Relaxed crystal structures

MgCO3 (R-3c), relaxed in r2SCAN:
{"group": "R-3c", "cell": {"a": 4.636, "c": 14.949}, "sites": [["Mg", "6b", 0, 0, 0], ["C", "6a", 0, 0, 0.25], ["O", "18e", 0.277, 0, 0.25]]}

CaMg(CO3)2 (R-3), relaxed in r2SCAN:
{"group": "R-3", "cell": {"a": 4.81, "c": 15.938}, "sites": [["Ca", "3a", 0, 0, 0], ["Mg", "3b", 0, 0, 0.5], ["C", "6c", 0, 0, 0.2427], ["O", "18f", 0.2482, -0.0344, 0.2437]]}

BaMg(CO3)2 (R-3), relaxed in r2SCAN:
{"group": "R-3", "cell": {"a": 5.031, "c": 16.67}, "sites": [["Ba", "3a", 0, 0, 0], ["Mg", "3b", 0, 0, 0.5], ["C", "6c", 0, 0, 0.2395], ["O", "18f", 0.1759, -0.1166, 0.2416]]}

PbMg(CO3)2 (R-3), relaxed in r2SCAN:
{"group": "R-3", "cell": {"a": 4.94, "c": 16.514}, "sites": [["Pb", "3a", 0, 0, 0], ["Mg", "3b", 0, 0, 0.5], ["C", "6c", 0, 0, 0.239], ["O", "18f", 0.2219, -0.0643, 0.2405]]}

BaMg(CO3)2 (R-3m), relaxed in r2SCAN:
{"group": "R-3m", "cell": {"a": 5.035, "c": 16.572}, "sites": [["Ba", "3a", 0, 0, 0], ["Mg", "3b", 0, 0, 0.5], ["C", "6c", 0, 0, 0.2404], ["O", "18h", 0.147, 0.853, 0.2426]]}

MgCd(CO3)2 (R-3), relaxed in r2SCAN:
{"group": "R-3", "cell": {"a": 4.787, "c": 15.569}, "sites": [["Cd", "3a", 0, 0, 0], ["Mg", "3b", 0, 0, 0.5], ["C", "6c", 0, 0, 0.2448], ["O", "18f", 0.253, -0.0286, 0.2452]]}

CuMg(CO3)2 (P-1), relaxed in r2SCAN:
{"group": "P-1", "cell": {"a": 5.871, "b": 5.661, "c": 5.52, "alpha": 47.96, "beta": 49.23, "gamma": 47.5}, "sites": [["Cu", "1a", 0, 0, 0], ["Mg", "1h", 0.5, 0.5, 0.5], ["C", "2i", 0.2269, 0.2557, 0.2675], ["O", "2i", 0.4885, -0.0258, 0.2714], ["O", "2i", 0.2278, 0.5417, -0.0163], ["O", "2i", -0.046, 0.2643, 0.5412]]}

SrMg(CO3)2 (R-3), relaxed in r2SCAN:
{"group": "R-3", "cell": {"a": 4.912, "c": 16.457}, "sites": [["Sr", "3a", 0, 0, 0], ["Mg", "3b", 0, 0, 0.5], ["C", "6c", 0, 0, 0.2397], ["O", "18f", 0.2259, -0.0606, 0.2413]]}

BaMg(CO3)2 (R3m), relaxed in r2SCAN:
{"group": "R3m", "cell": {"a": 5.083, "c": 17.679}, "sites": [["Mg", "3a", 0, 0, 0], ["Ba", "3a", 0, 0, 0.8082], ["C", "3a", 0, 0, 0.4042], ["C", "3a", 0, 0, 0.599], ["O", "9b", 0.1874, -0.1874, 0.0736], ["O", "9b", -0.1874, 0.1874, -0.0685]]}

MgSn(CO3)2 (R-3), relaxed in r2SCAN:
{"group": "R-3", "cell": {"a": 4.903, "c": 16.439}, "sites": [["Mg", "3a", 0, 0, 0], ["Sn", "3b", 0, 0, 0.5], ["C", "6c", 0, 0, 0.2607], ["O", "18f", 0.0484, 0.4358, 0.4074]]}
